Relaxed structures: Cmce Ba5Sb4(100) on Fm-3m KCl(100)

1 cell of Ba5Sb4(100) on 4 of KCl(100), with [001] along [011]; the film is strained by −2.6% and −3.1% in the plane and +1.9% along its normal. The learned potential PET-MAD placed the film on the substrate, for up to three pairs of terminations. DFT then relaxed up to 6 Å on each side of the interface, with the rest of the substrate held and the rest of the film rigid, and the same atoms of each slab alone.

The interface (30 Ba, 24 Cl, 24 K and 24 Sb atoms), relaxed in r2SCAN+rVV10:
102
Lattice="8.8252 0 0 0 8.8252 0 0 0 57.6" pbc="T T F"
Cl 4.41 0.002 6.838
Cl 8.823 0.002 6.838
Cl 4.41 4.414 6.838
Cl 8.823 4.414 6.838
K 2.205 2.208 6.864
K 6.618 2.208 6.864
K 2.205 6.621 6.864
K 6.618 6.621 6.864
K 0.007 0.005 9.956
K 4.42 0.005 9.956
Cl 2.209 2.209 9.956
Cl 6.621 2.209 9.956
K 0.007 4.418 9.956
K 4.42 4.418 9.956
Cl 2.209 6.622 9.956
Cl 6.621 6.622 9.956
Cl 0 0 13.08
Cl 4.413 0 13.08
K 2.206 2.206 13.08
K 6.619 2.206 13.08
Cl 0 4.413 13.08
Cl 4.413 4.413 13.08
K 2.206 6.619 13.08
K 6.619 6.619 13.08
K 0 0 16.2
K 4.413 0 16.2
Cl 2.206 2.206 16.2
Cl 6.619 2.206 16.2
K 0 4.413 16.2
K 4.413 4.413 16.2
Cl 2.206 6.619 16.2
Cl 6.619 6.619 16.2
K 2.183 2.263 19.236
K 2.179 6.561 19.217
Cl 4.422 4.442 19.349
K 6.597 6.66 19.285
Cl 0.05 8.805 19.314
K 6.593 2.165 19.429
Cl 8.769 4.438 19.39
Cl 4.311 8.801 19.358
Cl 2.201 2.429 22.165
Cl 6.569 6.851 22.262
K 0.07 0.089 22.45
K 4.21 0.146 22.512
K 4.548 4.426 22.596
Cl 6.579 1.991 22.657
K 8.553 4.336 22.691
Cl 2.072 5.437 24.457
Sb 1.509 0.395 25.623
Sb 6.022 4.71 25.747
Ba 7.296 1.723 26.28
Ba 2.978 3.269 26.449
Ba 8.82 6.288 26.582
Ba 4.195 7.411 26.633
Sb 4.857 1.289 29.092
Sb 0.488 3.723 29.138
Sb 6.877 8.114 29.112
Ba 1.438 0.359 29.168
Ba 5.921 4.663 29.206
Sb 2.496 5.743 29.211
Ba 7.354 1.801 31.802
Ba 2.938 3.211 31.803
Ba 0.004 6.217 31.805
Ba 4.413 7.633 31.805
Sb 1.471 0.302 32.781
Sb 5.884 4.716 32.778
Sb 5.882 0.302 34.598
Sb 1.472 4.715 34.592
Ba 0.002 1.806 35.568
Ba 4.412 3.219 35.57
Ba 7.358 6.214 35.574
Ba 2.938 7.624 35.573
Ba 5.884 0.304 38.225
Sb 2.474 1.319 38.225
Sb 6.905 3.715 38.226
Ba 1.471 4.713 38.225
Sb 4.862 5.717 38.225
Sb 0.467 8.11 38.222
Ba 0.004 1.804 40.879
Ba 4.413 3.22 40.88
Ba 7.354 6.213 40.877
Ba 2.938 7.623 40.877
Sb 5.884 0.303 41.852
Sb 1.471 4.715 41.855
Sb 1.472 0.303 43.667
Sb 5.882 4.715 43.673
Ba 7.358 1.801 44.648
Ba 2.938 3.212 44.648
Ba 0.002 6.219 44.643
Ba 4.412 7.631 44.645
Ba 1.472 0.299 47.236
Ba 5.881 4.715 47.233
Sb 4.879 1.314 47.321
Sb 0.462 3.707 47.314
Sb 2.482 5.723 47.32
Sb 6.893 8.117 47.319
Ba 7.481 1.897 49.882
Ba 3.063 3.124 49.876
Ba 8.699 6.306 49.88
Ba 4.295 7.536 49.877
Sb 1.474 0.297 50.809
Sb 5.883 4.711 50.817

The strained slab of Cmce Ba5Sb4(100) alone (30 Ba and 24 Sb atoms), relaxed in r2SCAN+rVV10:
54
Lattice="8.8252 0 0 0 8.8252 0 0 0 38.4" pbc="T T F"
Sb 1.435 0.312 6.656
Sb 5.847 4.726 6.656
Ba 7.396 1.861 7.495
Ba 2.987 3.173 7.497
Ba 8.71 6.274 7.496
Ba 4.297 7.586 7.495
Sb 4.839 1.321 10.109
Sb 0.426 3.715 10.109
Sb 2.443 5.732 10.109
Sb 6.855 8.129 10.109
Ba 1.435 0.31 10.161
Ba 5.847 4.725 10.164
Ba 7.318 1.811 12.778
Ba 2.902 3.22 12.778
Ba 8.793 6.226 12.78
Ba 4.377 7.643 12.78
Sb 1.435 0.312 13.756
Sb 5.848 4.726 13.753
Sb 5.846 0.312 15.573
Sb 1.436 4.725 15.568
Ba 8.791 1.816 16.544
Ba 4.375 3.229 16.546
Ba 7.322 6.224 16.549
Ba 2.902 7.634 16.549
Ba 5.848 0.314 19.2
Sb 2.438 1.328 19.201
Sb 6.868 3.725 19.202
Ba 1.435 4.723 19.2
Sb 4.825 5.726 19.2
Sb 0.431 8.12 19.197
Ba 8.793 1.814 21.855
Ba 4.377 3.23 21.855
Ba 7.318 6.223 21.852
Ba 2.902 7.633 21.852
Sb 5.848 0.313 22.827
Sb 1.435 4.724 22.83
Sb 1.436 0.312 24.642
Sb 5.846 4.725 24.648
Ba 7.322 1.811 25.624
Ba 2.902 3.221 25.623
Ba 8.791 6.228 25.618
Ba 4.375 7.641 25.62
Ba 1.436 0.309 28.211
Ba 5.845 4.725 28.208
Sb 4.843 1.324 28.296
Sb 0.426 3.717 28.289
Sb 2.446 5.733 28.295
Sb 6.857 8.127 28.295
Ba 7.444 1.906 30.857
Ba 3.027 3.134 30.851
Ba 8.663 6.316 30.856
Ba 4.259 7.546 30.852
Sb 1.438 0.306 31.785
Sb 5.846 4.721 31.793
